Relaxed structures from a DFT study of Zr on Ru's site at the prismatic ⟨a⟩ edge dislocation in Ru (P63/mmc)

They can include metastable forms and reference structures, such as a clean host or a free molecule. Learned potentials proposed many of the starting structures, and made any amorphous part.

The defect in the dipole's cell (Ru647Zr), relaxed in PBEsol with the first 426 atoms held:
648
Lattice="36.5623 0 0 1.2785 27.9945 0 0 0 8.4954" pbc="T T T"
Ru 19.19 1.385 0.001
Ru 16.396 1.511 0.001
Ru 13.59 1.647 0.001
Ru 35.95 1.571 0.001
Ru 2.203 1.706 0.001
Ru 5.069 1.844 0.001
Ru 10.767 1.772 0.001
Ru 7.897 1.909 0.001
Ru 20.654 3.629 0.001
Ru 23.401 3.554 0.001
Ru 17.89 3.741 0.001
Ru 31.65 3.666 0.001
Ru 34.426 3.784 0.001
Ru 0.657 3.914 0.001
Ru 15.121 3.865 0.001
Ru 12.313 3.998 0.001
Ru 3.474 4.056 0.001
Ru 9.509 4.143 0.001
Ru 6.395 4.243 0.001
Ru 22.066 5.915 0.001
Ru 24.777 5.869 0.001
Ru 27.488 5.876 0.001
Ru 30.207 5.932 0.001
Ru 19.352 6 0.001
Ru 32.933 6.026 0.001
Ru 16.627 6.112 0.001
Ru 35.669 6.143 0.001
Ru 13.882 6.231 0.001
Ru 1.887 6.271 0.001
Ru 4.671 6.44 0
Ru 8.126 6.424 0.002
Ru 11.076 6.373 0.001
Ru 23.445 8.224 0.001
Ru 26.122 8.202 0.002
Ru 28.802 8.229 0.001
Ru 20.774 8.295 0.001
Ru 31.477 8.304 0.001
Ru 18.115 8.397 0.001
Ru 34.137 8.417 0.001
Ru 15.479 8.521 0.001
Ru 36.764 8.554 0.001
Ru 2.775 8.739 0.001
Ru 12.884 8.674 0.001
Ru 5.314 8.927 0
Ru 10.343 8.872 0.001
Ru 7.816 8.973 0
Ru 24.787 10.545 0.002
Ru 27.44 10.544 0.001
Ru 22.142 10.601 0.001
Ru 30.089 10.6 0.002
Ru 19.509 10.702 0.001
Ru 32.725 10.705 0.001
Ru 16.89 10.828 0.001
Ru 35.343 10.842 0.001
Ru 1.378 11.002 0.001
Ru 14.286 10.968 0.001
Ru 11.699 11.111 0
Ru 3.963 11.15 0
Ru 9.12 11.232 0
Ru 6.54 11.268 0
Ru 20.863 13.015 0.002
Ru 18.256 13.143 0.001
Ru 15.657 13.281 0.001
Ru 36.562 13.297 0.001
Ru 2.6 13.446 0.001
Ru 13.059 13.422 0.001
Ru 10.453 13.534 0
Ru 5.211 13.555 0
Ru 7.834 13.588 0
Ru 19.609 15.453 0.001
Ru 17.01 15.596 0.001
Ru 1.245 15.732 0.001
Ru 14.404 15.726 0.001
Ru 3.868 15.844 0.001
Ru 11.784 15.834 0.001
Ru 6.508 15.903 0
Ru 9.151 15.898 0
Ru 18.384 17.911 0.001
Ru 15.769 18.034 0.001
Ru 2.503 18.141 0.001
Ru 13.133 18.141 0.001
Ru 5.159 18.216 0.001
Ru 7.822 18.243 0
Ru 10.483 18.217 0.001
Ru 17.189 20.329 0.001
Ru 14.523 20.439 0.001
Ru 3.776 20.514 0.001
Ru 11.845 20.524 0.001
Ru 6.469 20.566 0.001
Ru 9.158 20.57 0.001
Ru 15.982 22.708 0.001
Ru 13.249 22.813 0.001
Ru 5.077 22.868 0.001
Ru 7.804 22.904 0.001
Ru 10.526 22.884 0.001
Ru 17.467 24.945 0.001
Ru 3.651 25.136 0.001
Ru 14.694 25.067 0.001
Ru 6.417 25.216 0.001
Ru 9.171 25.229 0.001
Ru 11.925 25.176 0.001
Ru 18.981 27.157 0.001
Ru 16.175 27.292 0.001
Ru 2.173 27.36 0.001
Ru 13.38 27.418 0.001
Ru 4.981 27.483 0.001
Ru 10.567 27.534 0.001
Ru 7.786 27.562 0.001
Ru 17.763 0.703 2.125
Ru 14.957 0.839 2.125
Ru 0.827 0.902 2.125
Ru 3.659 1.037 2.125
Ru 12.157 0.965 2.125
Ru 6.496 1.134 2.125
Ru 9.307 1.102 2.125
Ru 22.014 2.82 2.125
Ru 19.245 2.928 2.125
Ru 16.472 3.05 2.125
Ru 33.07 2.978 2.125
Ru 35.86 3.106 2.125
Ru 2.108 3.243 2.125
Ru 13.678 3.187 2.125
Ru 10.872 3.315 2.124
Ru 4.968 3.399 2.125
Ru 7.934 3.515 2.124
Ru 23.413 5.112 2.125
Ru 26.134 5.093 2.125
Ru 28.861 5.13 2.125
Ru 20.689 5.183 2.125
Ru 31.595 5.213 2.125
Ru 17.957 5.288 2.125
Ru 34.339 5.323 2.125
Ru 0.541 5.446 2.125
Ru 15.217 5.404 2.125
Ru 12.43 5.527 2.125
Ru 3.346 5.568 2.125
Ru 6.318 5.638 2.125
Ru 9.603 5.611 2.124
Ru 24.779 7.427 2.125
Ru 27.469 7.432 2.125
Ru 22.092 7.472 2.125
Ru 30.161 7.484 2.125
Ru 19.414 7.556 2.125
Ru 32.845 7.577 2.125
Ru 16.748 7.666 2.125
Ru 35.508 7.695 2.125
Ru 1.57 7.84 2.125
Ru 14.112 7.795 2.125
Ru 4.108 8.04 2.125
Ru 6.596 8.019 2.122
Ru 11.534 7.96 2.124
Ru 9.025 8.075 2.125
Ru 23.453 9.779 2.125
Ru 26.115 9.755 2.125
Ru 28.778 9.782 2.125
Ru 20.803 9.855 2.125
Ru 31.433 9.858 2.125
Ru 18.169 9.961 2.125
Ru 34.069 9.974 2.125
Ru 15.552 10.085 2.125
Ru 36.681 10.11 2.125
Ru 12.957 10.219 2.124
Ru 2.706 10.267 2.124
Ru 5.28 10.43 2.124
Ru 10.38 10.374 2.124
Ru 7.823 10.495 2.124
Ru 22.152 12.162 2.125
Ru 19.533 12.269 2.125
Ru 16.926 12.399 2.125
Ru 35.298 12.409 2.125
Ru 14.328 12.541 2.125
Ru 1.331 12.571 2.125
Ru 3.927 12.704 2.124
Ru 11.735 12.678 2.124
Ru 6.529 12.803 2.124
Ru 9.135 12.777 2.124
Ru 20.877 14.573 2.125
Ru 18.28 14.714 2.125
Ru 15.679 14.852 2.125
Ru 2.579 14.997 2.124
Ru 13.073 14.981 2.124
Ru 5.198 15.096 2.124
Ru 7.83 15.126 2.124
Ru 10.457 15.081 2.124
Ru 17.046 17.167 2.125
Ru 14.427 17.294 2.125
Ru 3.847 17.399 2.124
Ru 11.796 17.395 2.124
Ru 6.497 17.454 2.124
Ru 9.149 17.451 2.124
Ru 18.457 19.474 2.125
Ru 15.822 19.598 2.125
Ru 13.163 19.7 2.124
Ru 5.136 19.769 2.124
Ru 7.815 19.795 2.124
Ru 10.493 19.772 2.124
Ru 17.312 21.883 2.125
Ru 14.585 21.995 2.125
Ru 3.73 22.066 2.125
Ru 6.45 22.121 2.124
Ru 9.16 22.127 2.124
Ru 11.872 22.081 2.124
Ru 16.049 24.255 2.125
Ru 5.052 24.422 2.124
Ru 10.537 24.442 2.125
Ru 13.284 24.367 2.125
Ru 7.796 24.463 2.124
Ru 17.544 26.485 2.125
Ru 14.748 26.611 2.125
Ru 3.606 26.682 2.125
Ru 11.949 26.733 2.125
Ru 6.4 26.777 2.125
Ru 9.174 26.795 2.124
Ru 19.19 1.385 4.249
Ru 16.396 1.511 4.249
Ru 13.59 1.647 4.249
Ru 35.95 1.571 4.249
Ru 2.203 1.706 4.249
Ru 5.069 1.844 4.248
Ru 10.767 1.772 4.249
Ru 7.897 1.909 4.248
Ru 20.654 3.629 4.249
Ru 23.401 3.554 4.249
Ru 17.89 3.741 4.249
Ru 31.65 3.666 4.249
Ru 34.426 3.784 4.249
Ru 0.657 3.914 4.249
Ru 15.121 3.864 4.249
Ru 12.313 3.998 4.249
Ru 3.474 4.056 4.248
Ru 9.509 4.143 4.249
Ru 6.395 4.243 4.249
Ru 22.066 5.915 4.249
Ru 24.777 5.869 4.249
Ru 27.488 5.876 4.249
Ru 30.207 5.932 4.249
Ru 19.352 6 4.249
Ru 32.933 6.026 4.249
Ru 16.627 6.112 4.249
Ru 35.669 6.143 4.249
Ru 13.882 6.231 4.248
Ru 1.887 6.271 4.248
Ru 4.671 6.439 4.248
Ru 8.126 6.424 4.25
Ru 11.076 6.373 4.249
Ru 23.445 8.224 4.249
Ru 26.122 8.202 4.249
Ru 28.802 8.229 4.249
Ru 20.774 8.295 4.249
Ru 31.477 8.304 4.249
Ru 18.115 8.397 4.249
Ru 34.137 8.417 4.249
Ru 15.479 8.521 4.249
Ru 36.764 8.554 4.249
Ru 2.775 8.739 4.248
Ru 12.884 8.674 4.248
Ru 5.314 8.927 4.248
Ru 10.343 8.872 4.249
Ru 7.816 8.973 4.247
Ru 24.787 10.545 4.249
Ru 27.44 10.544 4.249
Ru 22.142 10.601 4.249
Ru 30.089 10.6 4.249
Ru 19.509 10.702 4.249
Ru 32.725 10.705 4.249
Ru 16.89 10.828 4.249
Ru 35.343 10.842 4.249
Ru 1.378 11.002 4.248
Ru 14.286 10.968 4.249
Ru 11.699 11.111 4.248
Ru 3.963 11.15 4.248
Ru 9.12 11.232 4.248
Ru 6.54 11.268 4.248
Ru 20.863 13.015 4.249
Ru 18.256 13.143 4.249
Ru 15.657 13.281 4.249
Ru 36.562 13.297 4.249
Ru 2.6 13.446 4.248
Ru 13.059 13.422 4.248
Ru 10.453 13.534 4.248
Ru 5.211 13.555 4.248
Ru 7.834 13.588 4.248
Ru 19.609 15.453 4.249
Ru 17.01 15.596 4.249
Ru 1.245 15.732 4.248
Ru 14.404 15.726 4.248
Ru 3.868 15.844 4.248
Ru 11.784 15.834 4.248
Ru 6.508 15.903 4.248
Ru 9.151 15.898 4.248
Ru 18.384 17.911 4.249
Ru 15.769 18.034 4.249
Ru 2.503 18.141 4.248
Ru 13.133 18.141 4.248
Ru 5.159 18.216 4.248
Ru 7.822 18.243 4.248
Ru 10.483 18.217 4.248
Ru 17.189 20.329 4.249
Ru 14.523 20.439 4.248
Ru 3.776 20.514 4.248
Ru 11.845 20.524 4.248
Ru 6.469 20.566 4.248
Ru 9.158 20.57 4.248
Ru 15.982 22.708 4.249
Ru 13.249 22.813 4.248
Ru 5.077 22.868 4.248
Ru 7.804 22.904 4.248
Ru 10.526 22.884 4.248
Ru 17.467 24.945 4.249
Ru 3.651 25.136 4.249
Ru 14.694 25.067 4.249
Ru 6.417 25.216 4.248
Ru 9.171 25.229 4.248
Ru 11.925 25.176 4.248
Ru 18.981 27.157 4.249
Ru 16.175 27.292 4.249
Ru 2.173 27.36 4.249
Ru 13.38 27.418 4.249
Ru 4.981 27.483 4.249
Ru 10.567 27.534 4.248
Ru 7.786 27.562 4.248
Ru 17.763 0.703 6.373
Ru 14.957 0.839 6.372
Ru 0.827 0.902 6.372
Ru 3.659 1.037 6.372
Ru 12.157 0.965 6.373
Ru 6.496 1.134 6.372
Ru 9.307 1.102 6.372
Ru 22.014 2.82 6.373
Ru 19.245 2.928 6.373
Ru 16.472 3.05 6.373
Ru 33.07 2.978 6.373
Ru 35.86 3.106 6.372
Ru 2.108 3.243 6.372
Ru 13.678 3.187 6.373
Ru 10.872 3.315 6.372
Ru 4.968 3.399 6.372
Ru 7.934 3.515 6.372
Ru 23.413 5.112 6.373
Ru 26.134 5.093 6.373
Ru 28.861 5.13 6.373
Ru 20.689 5.183 6.373
Ru 31.595 5.213 6.373
Ru 17.957 5.288 6.373
Ru 34.339 5.323 6.372
Ru 0.541 5.446 6.372
Ru 15.217 5.404 6.373
Ru 12.43 5.527 6.373
Ru 3.346 5.568 6.373
Ru 6.318 5.638 6.373
Ru 9.602 5.611 6.372
Ru 24.779 7.427 6.373
Ru 27.469 7.432 6.373
Ru 22.092 7.472 6.373
Ru 30.161 7.484 6.373
Ru 19.414 7.556 6.373
Ru 32.845 7.577 6.372
Ru 16.748 7.666 6.373
Ru 35.508 7.695 6.373
Ru 1.57 7.84 6.373
Ru 14.112 7.795 6.372
Ru 4.108 8.04 6.372
Ru 6.596 8.019 6.37
Ru 11.534 7.96 6.372
Ru 9.025 8.075 6.372
Ru 23.453 9.779 6.373
Ru 26.115 9.755 6.373
Ru 28.778 9.782 6.373
Ru 20.803 9.855 6.373
Ru 31.433 9.858 6.373
Ru 18.169 9.961 6.373
Ru 34.069 9.974 6.373
Ru 15.552 10.085 6.372
Ru 36.681 10.11 6.372
Ru 12.957 10.219 6.372
Ru 2.706 10.267 6.372
Ru 5.28 10.43 6.371
Ru 10.38 10.374 6.372
Ru 7.823 10.495 6.371
Ru 22.152 12.162 6.373
Ru 19.533 12.269 6.373
Ru 16.926 12.399 6.372
Ru 35.298 12.409 6.372
Ru 14.328 12.541 6.372
Ru 1.331 12.571 6.372
Ru 3.927 12.704 6.372
Ru 11.735 12.678 6.372
Ru 6.529 12.803 6.371
Ru 9.135 12.777 6.371
Ru 20.877 14.573 6.373
Ru 18.28 14.714 6.372
Ru 15.679 14.852 6.372
Ru 2.579 14.997 6.372
Ru 13.073 14.981 6.372
Ru 5.198 15.096 6.371
Ru 7.83 15.126 6.372
Ru 10.457 15.081 6.371
Ru 17.046 17.167 6.372
Ru 14.427 17.294 6.372
Ru 3.847 17.399 6.372
Ru 11.796 17.395 6.372
Ru 6.497 17.454 6.372
Ru 9.149 17.451 6.372
Ru 18.457 19.474 6.373
Ru 15.822 19.598 6.372
Ru 13.163 19.7 6.372
Ru 5.136 19.769 6.372
Ru 7.815 19.795 6.372
Ru 10.493 19.772 6.372
Ru 17.312 21.883 6.372
Ru 14.585 21.995 6.372
Ru 3.73 22.066 6.372
Ru 6.45 22.121 6.372
Ru 9.16 22.127 6.372
Ru 11.872 22.081 6.372
Ru 16.049 24.255 6.372
Ru 5.052 24.422 6.372
Ru 10.537 24.442 6.372
Ru 13.284 24.367 6.372
Ru 7.796 24.463 6.372
Ru 17.544 26.485 6.372
Ru 14.748 26.611 6.372
Ru 3.606 26.682 6.372
Ru 11.949 26.733 6.372
Ru 6.4 26.777 6.372
Ru 9.174 26.795 6.372
Ru 24.763 1.193 0.001
Ru 27.531 1.196 0.001
Ru 21.97 1.282 0.001
Ru 30.307 1.279 0.002
Ru 33.131 1.438 0.002
Ru 26.144 3.527 0.001
Ru 28.886 3.564 0.002
Ru 23.481 12.923 0.002
Ru 26.106 12.875 0.002
Ru 28.74 12.896 0.001
Ru 31.362 12.991 0.001
Ru 33.967 13.132 0.002
Ru 24.809 15.239 0.001
Ru 27.417 15.189 0.002
Ru 22.207 15.325 0.001
Ru 30.023 15.275 0.001
Ru 32.619 15.416 0.001
Ru 35.208 15.58 0.001
Ru 26.15 17.529 0.004
Ru 28.695 17.525 0
Ru 23.573 17.65 0.001
Ru 31.258 17.706 0.006
Ru 20.992 17.779 0.001
Ru 33.841 17.871 0.001
Ru 36.443 18.02 0.002
Ru 24.955 19.885 0.006
Ru 22.434 20.074 0.003
Ru 32.411 20.141 0.002
Ru 19.828 20.199 0.001
Ru 1.104 20.421 0.001
Ru 24.229 22.381 0.001
Ru 21.433 22.478 0.002
Ru 33.425 22.544 0
Ru 18.703 22.591 0.001
Ru 36.184 22.675 0.001
Ru 2.348 22.788 0.001
Ru 28.826 24.371 0.047
Ru 23.012 24.7 0.002
Ru 20.224 24.824 0
Ru 34.644 24.886 0.003
Ru 37.438 25.025 0
Ru 27.431 26.826 0.004
Ru 30.219 26.88 0.002
Ru 21.755 27.046 0.001
Ru 33.119 27.088 0
Ru 35.92 27.227 0.001
Ru 26.156 0.411 2.125
Ru 23.339 0.484 2.125
Ru 28.918 0.462 2.125
Ru 20.548 0.59 2.125
Ru 31.759 0.624 2.125
Ru 34.572 0.769 2.125
Ru 24.77 2.761 2.125
Ru 27.523 2.767 2.125
Ru 30.281 2.841 2.125
Ru 24.786 12.102 2.125
Ru 27.429 12.095 2.125
Ru 30.07 12.15 2.125
Ru 32.694 12.259 2.125
Ru 26.108 14.418 2.125
Ru 28.733 14.434 2.125
Ru 23.489 14.474 2.125
Ru 31.346 14.538 2.125
Ru 33.946 14.691 2.125
Ru 36.541 14.854 2.125
Ru 27.426 16.725 2.125
Ru 24.842 16.794 2.125
Ru 30.006 16.816 2.126
Ru 22.252 16.894 2.125
Ru 19.658 17.033 2.125
Ru 32.583 16.988 2.125
Ru 35.175 17.141 2.125
Ru 1.22 17.291 2.125
Ru 26.193 19.043 2.125
Ru 28.696 19.052 2.125
Ru 23.639 19.178 2.125
Ru 31.204 19.243 2.125
Ru 21.074 19.334 2.125
Ru 33.77 19.427 2.125
Ru 36.382 19.579 2.125
Ru 2.467 19.692 2.125
Ru 25.463 21.49 2.125
Ru 22.766 21.666 2.125
Zr 28.912 21.741 2.125
Ru 32.163 21.668 2.126
Ru 20.013 21.759 2.125
Ru 34.852 21.856 2.125
Ru 1.02 21.97 2.125
Ru 27.112 23.781 2.125
Ru 24.379 23.905 2.125
Ru 30.565 23.901 2.125
Ru 21.558 24.013 2.125
Ru 18.803 24.133 2.125
Ru 33.276 24.079 2.126
Ru 36.094 24.214 2.125
Ru 2.29 24.334 2.125
Ru 28.819 26.034 2.125
Ru 25.954 26.147 2.125
Ru 23.119 26.247 2.125
Ru 31.728 26.274 2.126
Ru 20.326 26.362 2.125
Ru 34.556 26.424 2.125
Ru 37.363 26.561 2.125
Ru 24.763 1.193 4.249
Ru 27.532 1.196 4.249
Ru 21.97 1.282 4.249
Ru 30.307 1.279 4.249
Ru 33.131 1.438 4.248
Ru 26.144 3.527 4.249
Ru 28.886 3.564 4.249
Ru 23.481 12.923 4.248
Ru 26.106 12.875 4.248
Ru 28.74 12.896 4.25
Ru 31.362 12.991 4.249
Ru 33.967 13.132 4.248
Ru 24.809 15.239 4.249
Ru 27.417 15.189 4.248
Ru 22.207 15.325 4.249
Ru 30.023 15.275 4.25
Ru 32.619 15.416 4.249
Ru 35.208 15.58 4.249
Ru 26.15 17.529 4.246
Ru 23.573 17.65 4.249
Ru 31.258 17.706 4.244
Ru 20.992 17.779 4.249
Ru 33.841 17.871 4.248
Ru 36.443 18.02 4.248
Ru 24.954 19.885 4.245
Ru 22.434 20.074 4.247
Ru 32.411 20.141 4.248
Ru 19.828 20.199 4.249
Ru 1.104 20.421 4.249
Ru 24.23 22.382 4.249
Ru 21.433 22.478 4.248
Ru 18.703 22.591 4.249
Ru 36.183 22.675 4.249
Ru 2.348 22.788 4.249
Ru 28.825 24.371 4.203
Ru 23.012 24.7 4.248
Ru 20.224 24.824 4.249
Ru 34.644 24.887 4.248
Ru 37.439 25.025 4.25
Ru 27.432 26.826 4.247
Ru 30.219 26.88 4.248
Ru 21.755 27.046 4.249
Ru 35.92 27.227 4.25
Ru 28.695 17.525 4.251
Ru 27.441 19.986 4.253
Ru 29.886 19.957 4.308
Ru 35.017 20.297 4.251
Ru 27.06 22.306 4.297
Ru 30.714 22.361 4.294
Ru 33.425 22.544 4.251
Ru 25.82 24.6 4.268
Ru 31.858 24.75 4.258
Ru 24.561 26.937 4.256
Ru 33.118 27.088 4.25
Ru 26.156 0.411 6.373
Ru 23.341 0.487 6.373
Ru 28.921 0.466 6.373
Ru 20.549 0.59 6.373
Ru 31.761 0.629 6.373
Ru 34.572 0.77 6.373
Ru 24.772 2.76 6.373
Ru 27.523 2.768 6.373
Ru 30.279 2.841 6.373
Ru 24.785 12.102 6.373
Ru 27.428 12.094 6.373
Ru 30.07 12.149 6.373
Ru 32.695 12.26 6.373
Ru 26.105 14.414 6.373
Ru 28.733 14.436 6.373
Ru 23.488 14.471 6.373
Ru 31.348 14.538 6.373
Ru 33.947 14.689 6.373
Ru 36.541 14.854 6.373
Ru 27.419 16.717 6.373
Ru 24.84 16.79 6.373
Ru 30.004 16.824 6.373
Ru 22.251 16.893 6.373
Ru 19.658 17.033 6.373
Ru 32.582 16.98 6.373
Ru 35.175 17.142 6.373
Ru 1.22 17.291 6.372
Ru 26.177 19.02 6.372
Ru 28.655 19.052 6.372
Ru 23.637 19.182 6.373
Ru 31.218 19.221 6.373
Ru 21.074 19.334 6.373
Ru 33.771 19.428 6.373
Ru 36.383 19.577 6.373
Ru 2.468 19.692 6.372
Ru 25.445 21.469 6.373
Ru 29.2 21.582 6.377
Ru 22.77 21.667 6.373
Ru 32.141 21.677 6.373
Ru 20.012 21.759 6.373
Ru 34.855 21.855 6.373
Ru 1.02 21.97 6.373
Ru 27.27 23.742 6.373
Ru 24.369 23.897 6.372
Ru 30.486 23.913 6.373
Ru 21.566 24.013 6.373
Ru 18.802 24.132 6.372
Ru 33.284 24.078 6.373
Ru 36.087 24.215 6.373
Ru 2.292 24.334 6.373
Ru 28.813 26.029 6.373
Ru 25.99 26.136 6.373
Ru 23.116 26.244 6.373
Ru 31.721 26.278 6.373
Ru 20.328 26.362 6.372
Ru 34.552 26.421 6.373
Ru 37.363 26.561 6.373
Ru 29.886 19.956 8.438
Ru 27.442 19.987 8.491
Ru 35.017 20.297 8.495
Ru 27.06 22.307 8.451
Ru 30.716 22.362 8.452
Ru 25.818 24.601 8.479
Ru 31.858 24.75 8.488
Ru 24.561 26.937 8.49
